Relaxed surfaces of BaNbS3 (Pm-3m)

Miller indices refer to the conventional cell with roughly a = 4.9 Å. A slab's termination, or an adsorbate's site, needn't be the most stable one. Unless it was free, the lattice is the bulk crystal's, which may come from another functional.

A (211) slab (6 Ba, 6 Nb and 18 S atoms), relaxed in r2SCAN with the first 12 atoms held:
30
Lattice="6.8994 0 0 0 8.45 0 0 0 27.7501" pbc="T T F"
S 1.725 2.817 11.883
S 5.175 2.817 11.883
Nb 0 1.408 12.879
Ba 0 5.633 12.879
S 3.45 5.633 12.879
S 1.725 0 13.875
S 5.175 0 13.875
S 0 2.817 14.871
Ba 3.45 2.817 14.871
Nb 3.45 7.042 14.871
S 1.725 5.633 15.867
S 5.175 5.633 15.867
S 0.004 8.259 7.342
S 3.457 2.475 8.976
Ba 6.898 2.652 9.096
Nb 6.895 6.942 9.14
S 1.775 5.559 9.605
S 5.106 5.567 9.592
Nb 3.449 4.017 10.76
S 6.898 8.398 10.884
Ba 3.449 8.42 11.097
Ba 6.898 0.03 16.653
S 3.448 0.052 16.866
Nb 6.899 4.433 16.991
S 5.225 2.891 18.145
S 1.656 2.883 18.159
Nb 3.446 1.508 18.61
Ba 3.448 5.798 18.654
S 0.007 5.975 18.774
S 3.454 0.191 20.408

A (211) slab (6 Ba, 6 Nb and 18 S atoms, net moment 2 μB), relaxed in r2SCAN with the first 10 atoms held:
30
Lattice="6.8994 0 0 0 8.45 0 0 0 26.7543" pbc="T T F"
Nb 0 1.408 11.883
Ba 0 5.633 11.883
S 3.45 5.633 11.883
S 1.725 0 12.879
S 5.175 0 12.879
S 0 2.817 13.875
Ba 3.45 2.817 13.875
Nb 3.45 7.042 13.875
S 1.725 5.633 14.871
S 5.175 5.633 14.871
S 3.45 2.444 7.985
Nb 0 6.832 8.214
Ba 0 2.875 8.269
S 1.836 5.563 8.551
S 5.064 5.563 8.551
S 0 0.055 9.752
Nb 3.45 4.051 9.787
Ba 3.45 0.051 10.18
S 1.701 2.849 10.895
S 5.198 2.849 10.895
S 3.45 0.097 15.777
Ba 0 0.129 16.074
Nb 0 4.283 16.195
S 1.802 2.957 16.995
S 5.098 2.957 16.995
Ba 3.45 5.763 17.66
Nb 3.45 1.105 17.832
S 0 5.757 17.91
S 1.737 0.086 18.846
S 5.162 0.086 18.846

A (100) slab (3 Ba, 3 Nb and 9 S atoms), relaxed in r2SCAN with the first 5 atoms held:
15
Lattice="4.8786 0 0 0 4.8786 0 0 0 27.9966" pbc="T T F"
Ba 0 0 12.779
S 2.439 2.439 12.779
S 2.439 0 15.218
S 0 2.439 15.218
Nb 2.439 2.439 15.218
S 2.439 2.439 7.845
Ba 0 0 8.288
Nb 2.439 2.439 10.316
S 2.439 0 10.361
S 0 2.439 10.361
S 2.439 2.439 17.647
Ba 0 0 17.86
Nb 2.439 2.439 19.908
S 2.439 0 20.168
S 0 2.439 20.168

A (210) slab (10 Ba, 10 Nb and 30 S atoms, net moment 1.5 μB), relaxed in r2SCAN with the first 14 atoms held:
50
Lattice="9.7572 0 0 0 10.9089 0 0 0 26.7089" pbc="T T F"
S 2.439 3.273 12.264
S 7.318 3.273 12.264
Ba 0 8.727 12.264
Ba 4.879 8.727 12.264
S 0 1.091 13.354
Nb 2.439 1.091 13.354
S 4.879 1.091 13.354
Nb 7.318 1.091 13.354
S 2.439 6.545 13.354
S 7.318 6.545 13.354
Ba 0 4.364 14.445
Ba 4.879 4.364 14.445
S 2.439 9.818 14.445
S 7.318 9.818 14.445
S 8.451 9.431 7.401
S 1.351 0.322 7.889
Ba 9.511 6.374 8.255
S 4.895 10.423 8.264
S 7.465 4.174 9.007
S 2.205 4.344 8.971
Nb 6.987 9.615 9.04
Nb 2.711 10.027 9.132
S 2.173 7.834 9.707
S 7.017 7.585 10.005
Ba 4.934 2.448 10.147
Ba 0.057 2.354 10.229
S 7.438 0.075 10.894
Nb 2.423 5.352 11.131
S 4.809 5.475 11.14
S 2.609 0.077 11.165
Nb 7.218 5.367 11.17
S 9.716 5.631 11.268
S 4.837 7.46 15.441
S 7.488 2.105 15.544
Nb 2.34 7.724 15.539
S 9.687 7.616 15.569
Nb 7.301 7.739 15.578
S 2.56 2.107 15.815
Ba 4.935 10.737 16.48
Ba 0.055 10.643 16.562
S 2.138 5.506 16.704
S 7.051 5.256 17.001
Nb 7.589 3.063 17.577
Nb 2.108 3.476 17.669
S 7.083 8.747 17.738
S 2.586 8.916 17.702
S 0.016 2.668 18.445
Ba 4.633 6.717 18.454
S 6.229 1.859 18.82
S 3.573 3.66 19.308

A (110) slab (3 Ba, 3 Nb and 9 S atoms), relaxed in r2SCAN with the first 7 atoms held:
15
Lattice="4.8786 0 0 0 6.8994 0 0 0 26.1491" pbc="T T F"
S 2.439 1.725 11.35
S 2.439 5.175 11.35
Ba 0 0 13.075
S 0 3.45 13.075
Nb 2.439 3.45 13.075
S 2.439 1.725 14.799
S 2.439 5.175 14.799
S 2.439 1.895 8.004
S 0 6.721 9.525
Nb 2.439 0.291 9.6
Ba 0 3.413 9.857
Ba 0 3.413 16.292
Nb 2.439 0.291 16.549
S 0 6.721 16.624
S 2.439 1.895 18.146
